Relaxed surfaces of TmFePt6 (P4/mmm)

Miller indices refer to the conventional cell with roughly a = 4.0 Å, c = 7.9 Å. A slab's termination, or an adsorbate's site, needn't be the most stable one. Unless it was free, the lattice is the bulk crystal's, which may come from another functional.

A (112) slab (5 Fe, 30 Pt and 5 Tm atoms, net moment 23.7 μB), relaxed in r2SCAN:
40
Lattice="5.6329 0 0 0 9.7227 0 0 0 24.6137" pbc="T T F"
Tm 0 6.439 7.571
Pt 1.45 3.914 7.694
Pt 4.182 3.914 7.694
Pt 2.816 6.429 7.712
Pt 0 1.555 7.788
Pt 1.408 8.982 7.836
Pt 4.225 8.982 7.836
Fe 2.816 1.579 7.867
Fe 0 9.672 9.95
Pt 1.402 2.286 10.009
Pt 4.231 2.286 10.009
Pt 0 4.843 9.97
Tm 2.816 4.816 9.963
Pt 1.39 7.329 10.064
Pt 4.243 7.329 10.064
Pt 2.816 9.65 10.092
Pt 1.402 0.678 12.278
Pt 4.231 0.678 12.278
Tm 0 3.196 12.307
Pt 2.816 3.196 12.307
Pt 1.402 5.714 12.335
Pt 4.231 5.714 12.335
Pt 0 8.057 12.307
Fe 2.816 8.057 12.307
Pt 2.816 6.465 14.521
Pt 1.39 8.785 14.55
Pt 4.243 8.785 14.55
Pt 0 1.549 14.644
Pt 1.402 4.106 14.605
Pt 4.231 4.106 14.605
Tm 2.816 1.575 14.65
Fe 0 6.442 14.664
Fe 2.816 4.813 16.747
Pt 0 4.837 16.826
Pt 1.408 7.132 16.778
Pt 4.225 7.132 16.778
Pt 1.45 2.477 16.92
Pt 4.182 2.477 16.92
Pt 2.816 9.685 16.901
Tm 0 9.675 17.042

A (113) slab (12 Fe, 72 Pt and 12 Tm atoms, net moment 56.7 μB), relaxed in r2SCAN:
96
Lattice="5.6329 0 0 0 23.1682 0 0 0 26.8604" pbc="T T F"
Pt 0 0.717 7.829
Fe 2.816 0.73 7.919
Pt 1.452 3.021 8.109
Pt 4.181 3.021 8.109
Pt 1.387 14.709 8.202
Pt 4.246 14.709 8.202
Tm 0 5.474 8.493
Tm 2.816 17.1 8.488
Pt 2.816 5.43 8.623
Pt 0 17.079 8.663
Pt 1.414 7.883 9.236
Pt 4.219 7.883 9.236
Pt 1.41 19.509 9.25
Pt 4.223 19.509 9.25
Fe 0 21.796 9.413
Pt 2.816 21.776 9.436
Pt 0 10.116 9.621
Fe 2.816 10.139 9.731
Pt 1.443 12.427 9.892
Pt 4.19 12.427 9.892
Pt 1.406 0.874 10.074
Pt 4.227 0.874 10.074
Pt 0 3.403 10.538
Tm 2.816 3.385 10.512
Tm 0 14.924 10.547
Pt 2.816 14.978 10.513
Pt 1.393 5.829 11.105
Pt 4.24 5.829 11.105
Pt 1.428 17.412 11.106
Pt 4.205 17.412 11.106
Fe 0 8.143 11.439
Fe 2.816 19.723 11.472
Pt 2.816 8.105 11.587
Pt 0 19.661 11.586
Pt 1.398 10.438 11.95
Pt 4.235 10.438 11.95
Pt 1.406 21.983 11.89
Pt 4.226 21.983 11.89
Tm 2.816 12.875 12.351
Tm 0 1.312 12.519
Pt 2.816 1.335 12.475
Pt 0 12.856 12.481
Pt 1.398 3.776 13.007
Pt 4.235 3.776 13.007
Pt 1.423 15.331 12.995
Pt 4.21 15.331 12.995
Pt 0 6.092 13.431
Fe 2.816 6.086 13.436
Pt 2.816 17.647 13.429
Fe 0 17.653 13.425
Pt 1.394 8.408 13.865
Pt 4.239 8.408 13.865
Pt 1.418 19.964 13.853
Pt 4.214 19.964 13.853
Tm 2.816 22.427 14.341
Pt 2.816 10.883 14.379
Pt 0 22.405 14.385
Tm 0 10.865 14.51
Pt 1.419 13.302 14.91
Pt 4.214 13.302 14.91
Pt 1.41 1.756 14.971
Pt 4.223 1.756 14.971
Pt 2.816 4.079 15.275
Pt 0 15.634 15.274
Fe 0 4.017 15.388
Fe 2.816 15.596 15.422
Pt 1.388 6.328 15.755
Pt 4.245 6.328 15.755
Pt 1.424 17.911 15.756
Pt 4.209 17.911 15.756
Pt 0 8.761 16.347
Tm 2.816 8.816 16.313
Pt 2.816 20.337 16.322
Tm 0 20.355 16.349
Pt 1.411 22.865 16.787
Pt 4.222 22.865 16.787
Pt 1.373 11.312 16.968
Pt 4.259 11.312 16.968
Fe 0 13.6 17.129
Pt 2.816 13.624 17.239
Fe 2.816 1.944 17.448
Pt 0 1.963 17.424
Pt 1.406 4.231 17.611
Pt 4.227 4.231 17.611
Pt 1.402 15.856 17.625
Pt 4.231 15.856 17.625
Pt 2.816 6.66 18.198
Pt 0 18.31 18.237
Tm 0 6.639 18.372
Tm 2.816 18.266 18.368
Pt 1.429 9.03 18.659
Pt 4.204 9.03 18.659
Pt 1.364 20.718 18.751
Pt 4.269 20.718 18.751
Fe 0 23.01 18.941
Pt 2.816 23.022 19.031

A (111) slab (8 Fe, 48 Pt and 8 Tm atoms, net moment 37.5 μB), relaxed in r2SCAN:
64
Lattice="5.6329 0 0 0 16.8206 0 0 0 25.9153" pbc="T T F"
Tm 2.816 15.749 7.666
Pt 0 15.706 7.846
Pt 1.425 4.82 8.333
Pt 4.208 4.82 8.333
Pt 1.372 13.408 8.412
Pt 4.261 13.408 8.412
Pt 0 2.628 9.039
Fe 2.816 2.742 9.082
Pt 2.816 11.235 9.117
Fe 0 11.273 9.194
Pt 1.44 0.5 9.578
Pt 4.193 0.5 9.578
Pt 1.395 9.071 9.695
Pt 4.237 9.071 9.695
Tm 2.816 6.563 10.044
Pt 0 6.616 10.066
Tm 0 14.907 10.421
Pt 2.816 14.948 10.358
Pt 1.408 4.075 10.903
Pt 4.225 4.075 10.903
Pt 1.419 12.513 11.097
Pt 4.214 12.513 11.097
Fe 0 1.783 11.572
Pt 2.816 1.801 11.592
Fe 2.816 10.24 11.589
Pt 0 10.265 11.763
Pt 1.411 7.982 12.222
Pt 4.221 7.982 12.222
Pt 1.424 16.439 12.412
Pt 4.209 16.439 12.412
Tm 0 5.584 12.813
Pt 2.816 5.585 12.805
Pt 0 13.987 13.11
Tm 2.816 13.988 13.102
Pt 1.393 3.133 13.503
Pt 4.24 3.133 13.503
Pt 1.405 11.59 13.694
Pt 4.228 11.59 13.694
Pt 2.816 9.307 14.153
Pt 0 0.951 14.323
Fe 2.816 0.968 14.344
Fe 0 9.332 14.326
Pt 1.398 7.059 14.818
Pt 4.235 7.059 14.818
Pt 1.409 15.497 15.012
Pt 4.224 15.497 15.012
Tm 2.816 4.665 15.494
Pt 0 4.624 15.557
Pt 2.816 12.956 15.849
Tm 0 13.009 15.871
Pt 1.421 10.501 16.22
Pt 4.212 10.501 16.22
Pt 1.377 2.251 16.337
Pt 4.256 2.251 16.337
Fe 2.816 8.299 16.722
Fe 0 0.009 16.833
Pt 0 8.337 16.798
Pt 2.816 0.124 16.876
Pt 1.445 6.164 17.503
Pt 4.188 6.164 17.503
Pt 1.391 14.752 17.583
Pt 4.242 14.752 17.583
Pt 2.816 3.866 18.069
Tm 0 3.823 18.25
